Relaxed crystal structures

Ni10SnP3 (P-3m1), relaxed in r2SCAN:
{"group": "P-3m1", "cell": {"a": 7.604, "c": 9.534}, "sites": [["Ni", "2c", 0, 0, 0.1195], ["Ni", "2d", "1/3", "2/3", 0.116], ["Ni", "2d", "1/3", "2/3", 0.5962], ["Ni", "6g", 0.3385, 0, 0], ["Ni", "6i", 0.1373, 0.8627, 0.699], ["Ni", "6i", 0.1887, 0.8113, 0.4276], ["Ni", "6i", 0.4909, 0.5091, 0.2595], ["Sn", "1b", 0, 0, 0.5], ["Sn", "2d", "1/3", "2/3", 0.861], ["P", "3f", 0.5, 0, 0.5], ["P", "6i", 0.1643, 0.8357, 0.1907]]}
